Relaxed structures: amorphous C60B18N17H5 at 2.844 g/cm³

A learned potential made each cell by melting and quenching, and DFT then relaxed it at 0 K.

A cell of the glass, at a fixed density (B19C63H5N18), relaxed in r2SCAN+rVV10:
105
Lattice="8.929 0 0 0 8.929 0 0 0 8.929" pbc="T T T"
H 1.738 5.575 0.102
C 0.113 7.879 0.13
C 8.55 0.341 0.244
C 3.038 2.035 0.239
C 4.969 3.156 0.287
N 3.569 6.592 0.304
C 0.381 2.788 0.532
C 7.988 6.897 0.514
N 2.307 8.61 0.638
N 5.247 4.461 0.664
C 0.56 1.398 0.814
C 8.363 5.458 0.832
B 4.472 5.662 0.855
B 3.694 7.923 1.085
C 1.268 3.654 1.187
B 0.787 5.051 1.424
N 5.067 8.576 1.385
B 7.588 0.153 1.455
C 3.385 2.145 1.628
C 4.845 2.37 1.64
B 5.521 0.952 1.716
C 7.436 7.585 1.803
C 2.473 3.333 1.9
B 5.97 4.726 1.988
N 6.924 1.203 2.087
C 7.643 5.004 2.133
N 5.145 6.063 2.092
H 3.13 1.309 2.238
B 5.866 7.424 2.18
B 2.029 8.287 2.272
B 0.709 1.389 2.425
N 3.297 7.662 2.497
C 5.302 3.258 2.84
C 1.033 5.703 2.793
C 2.976 4.123 2.904
C 0.895 7.199 2.939
C 8.405 7.638 2.892
N 1.699 0.611 2.993
B 7.442 2.163 3.025
C 8.549 5.126 3.161
N 8.824 2.24 3.271
B 4.199 6.832 3.271
C 4.169 3.73 3.522
C 2.204 5.144 3.645
N 5.504 7.487 3.675
C 6.376 2.892 3.899
H 6.23 5.049 3.894
C 8.135 8.243 4.118
C 5.731 8.7 4.165
B 2.211 0.99 4.267
C 1.31 7.516 4.346
C 3.236 6.094 4.414
C 7.036 0.032 4.544
C 4.947 0.851 4.488
C 6.721 4.255 4.464
H 1.724 4.617 4.464
C 8.153 4.752 4.544
B 0.386 2.574 4.595
C 3.625 1.009 4.815
C 4.077 3.827 4.983
C 2.443 7.177 5.004
C 0.277 8.154 4.988
N 1.411 1.785 5.134
C 5.865 1.925 5.064
H 3.043 3.492 5.11
N 0.037 3.801 5.28
C 3.92 5.252 5.485
N 7.788 5.867 5.53
C 7.132 0.975 5.589
B 6.696 5.02 5.767
C 4.804 2.802 5.869
C 3.657 1.686 6.174
B 8.797 6.566 6.315
B 0.877 4.277 6.364
C 2.59 7.58 6.443
C 0.074 8.261 6.409
B 2.03 1.951 6.485
C 8.002 0.534 6.616
N 0.981 5.719 6.67
C 4.769 5.784 6.672
C 3.966 8.138 6.816
C 3.386 5.216 6.889
N 1.758 3.374 7.019
C 5.526 3.383 6.972
C 4.989 7.242 6.999
C 4.244 0.626 7.052
C 5.889 4.797 7.072
C 2.309 6.193 7.135
C 1.452 8.43 7.162
N 1.657 0.853 7.461
B 2.982 3.85 7.53
C 5.352 0.997 7.755
C 6.144 7.661 7.753
C 7.661 0.831 8.029
N 6.301 0.077 8.086
C 5.827 2.429 8.056
C 6.838 5.307 8.053
C 7.278 2.244 8.274
C 6.943 6.693 8.347
N 3.644 3.041 8.551
C 2.278 6.441 8.613
C 8.129 3.219 8.734
C 7.823 4.599 8.705
C 1.507 7.74 8.684
B 1.967 1.026 8.883

A cell of the glass, at a fixed density (B19C63H6N17), relaxed in r2SCAN+rVV10:
105
Lattice="8.8972 0 0 0 8.8972 0 0 0 8.8972" pbc="T T T"
C 5.343 1.208 0.364
B 1.316 4.98 0.403
C 6.314 2.369 0.52
C 5.629 3.761 0.511
C 4.104 3.809 0.65
C 1.534 0.919 0.697
H 4.393 1.527 0.861
N 8.446 7.792 1.04
N 2.181 8.611 0.971
C 0.178 1.368 1.052
C 3.856 5.227 1.103
C 5.788 0.104 1.218
B 8.437 4.508 1.181
C 5.012 7.909 1.231
C 8.167 0.183 1.266
N 2.397 5.453 1.347
H 2.429 2.933 1.535
N 7.437 5.524 1.667
C 3.476 3.074 1.794
B 6.157 4.718 1.818
B 7.077 2.244 1.965
B 8.332 6.591 1.951
C 6.964 0.543 2.06
C 0.188 3.658 2.225
C 8.767 2.233 2.314
C 4.805 5.5 2.298
B 2.073 6.434 2.322
B 2.675 8.546 2.33
B 3.888 1.707 2.364
B 4.531 7.008 2.375
N 6.502 3.378 2.844
N 0.648 6.503 2.775
N 3.137 7.288 2.831
N 2.688 0.978 2.852
C 3.435 3.727 3.128
N 4.935 1.473 3.325
C 7.084 8.858 3.331
H 7.228 3.795 3.432
C 4.137 4.883 3.423
C 0.479 4.19 3.467
C 0.177 1.97 3.781
B 5.694 2.611 3.795
C 0.637 5.542 3.826
C 5.9 8.28 3.845
C 4.877 0.277 4.083
C 2.664 1.591 4.087
C 2.885 3.005 4.155
C 8.144 8.73 4.212
C 0.525 3.15 4.376
C 5.965 7.059 4.424
C 0.101 0.862 4.614
C 4.021 5.498 4.666
C 7.2 6.546 4.774
C 8.227 7.501 4.861
N 5.824 2.982 5.114
C 4.006 8.861 5.109
C 2.99 0.911 5.237
C 0.719 5.821 5.183
H 6.398 3.799 5.313
C 4.907 6.537 5.283
C 2.629 3.678 5.38
C 3.064 5.014 5.492
C 0.465 7.225 5.571
C 1.155 3.363 5.671
C 7.02 5.549 5.776
N 0.589 0.846 5.908
H 7.488 1.583 6.059
C 0.545 4.693 6.149
C 4.223 7.687 6.061
C 5.047 2.491 6.165
C 5.721 5.691 6.203
N 2.719 1.583 6.441
N 2.9 7.204 6.359
C 1.288 2.062 6.499
B 7.967 4.684 6.535
B 3.604 2.923 6.583
C 0.769 8.389 6.59
C 2.792 5.796 6.692
C 6.995 1.212 6.943
C 5.567 1.489 6.885
B 1.388 5.241 7.338
B 2.174 8.025 7.294
C 5.228 5.152 7.362
C 7.384 8.737 7.36
B 4.972 8.156 7.544
N 6.449 7.864 7.611
N 8.673 8.344 7.631
C 7.367 4.02 7.745
C 3.788 5.295 7.685
B 3.216 0.996 7.794
C 4.768 0.826 7.883
C 1.204 2.544 8.009
H 6.771 6.961 7.953
B 3.34 3.808 8.089
B 7.358 2.254 8.151
N 1.791 3.958 8.224
C 6.052 4.382 8.158
N 0.735 6.101 8.439
B 0.088 7.316 8.647
C 2.124 1.62 8.655
C 8.81 2.364 8.725
C 2.801 8.148 8.661
C 8.244 3.702 8.878
C 3.965 6.117 8.853
C 4.191 7.546 8.863

A cell of the glass, at a fixed density (B19C63H5N18), relaxed in r2SCAN+rVV10:
105
Lattice="8.929 0 0 0 8.929 0 0 0 8.929" pbc="T T T"
B 7.835 5.389 0.013
C 5.158 4.927 0.057
C 3.391 8.317 0.154
N 4.401 7.504 0.294
C 3.646 0.794 0.441
B 1.002 0.868 0.457
B 4.853 2.421 0.629
B 7.651 2.051 0.679
B 2.888 4.094 0.736
N 4.399 3.87 0.797
C 6.505 5.017 0.795
N 6.233 2.021 0.883
B 8.72 7.565 0.945
N 8.624 6.08 1.11
C 1.212 8.228 1.075
B 5.368 7.49 1.375
N 1.056 2.12 1.477
N 4.18 1.289 1.636
C 8.716 2.651 1.573
N 6.366 8.455 1.554
H 4.619 4.067 1.78
B 5.768 0.929 1.857
N 2.268 4.297 2.004
C 7.687 8.342 1.986
C 6.559 4.947 2.176
C 4.712 6.459 2.322
C 8.754 5.752 2.351
C 1.918 2.935 2.481
C 8.585 3.42 2.644
C 1.386 7.846 2.606
N 3.354 6.543 2.687
B 3.244 2.136 2.926
C 7.833 4.638 2.928
B 2.345 5.449 2.901
C 5.487 5.484 2.886
C 2.813 7.746 2.92
C 8.192 0.141 3.032
C 0.8 6.47 3.052
C 0.663 0.012 3.3
C 5.935 1.055 3.442
N 4.383 2.996 3.418
C 0.822 3.254 3.551
C 5.415 2.311 3.809
C 3.465 8.618 3.844
B 5.11 8.666 3.932
C 1.318 0.934 4.005
C 7.348 0.882 4.045
C 2.796 1.052 4.033
N 5.318 5.319 4.221
C 1.333 5.767 4.199
C 0.628 4.442 4.493
C 7.967 4.584 4.485
N 6.067 7.709 4.463
C 0.639 2.11 4.576
B 4.749 4.035 4.626
C 8.072 1.995 4.799
B 6.247 6.294 4.756
B 7.226 8.479 4.804
C 5.871 2.987 5.018
C 7.336 3.277 5.062
N 7.584 5.81 5.133
N 3.56 4.142 5.399
C 2.911 8.359 5.361
C 3.105 0.964 5.57
B 8.608 6.685 5.612
N 8.264 8.036 5.618
C 1.266 6.39 5.655
C 1.133 4.035 5.833
C 1.305 2.623 5.877
H 8.92 8.735 5.927
C 4.516 0.99 6.025
C 5.546 1.939 6.016
C 3.22 5.178 6.028
C 1.861 7.683 6.075
C 3.886 7.649 6.179
C 7.784 2.533 6.313
C 4.124 6.296 6.365
C 1.809 5.202 6.46
C 2.197 1.668 6.644
C 4.76 8.661 6.587
C 6.67 1.703 6.787
H 3.722 3.042 6.928
B 0.099 3.218 6.942
C 5.349 5.979 6.954
H 4.932 3.893 7.082
C 5.938 8.334 7.166
C 6.789 0.473 7.431
C 6.243 6.976 7.367
C 1.623 8.248 7.403
H 6.584 4.287 7.459
C 5.556 4.628 7.54
C 3.062 2.5 7.58
C 1.607 0.662 7.657
B 1.704 5.104 8.012
C 7.4 6.666 8.078
C 7.856 0.134 8.217
C 0.856 3.4 8.277
C 0.111 4.554 8.292
C 2.249 3.446 8.423
N 3.904 1.756 8.502
C 8.116 7.747 8.508
N 2.575 6.05 8.787
B 2.066 7.538 8.822
N 8.464 1.087 8.915
B 4.003 6.116 8.916
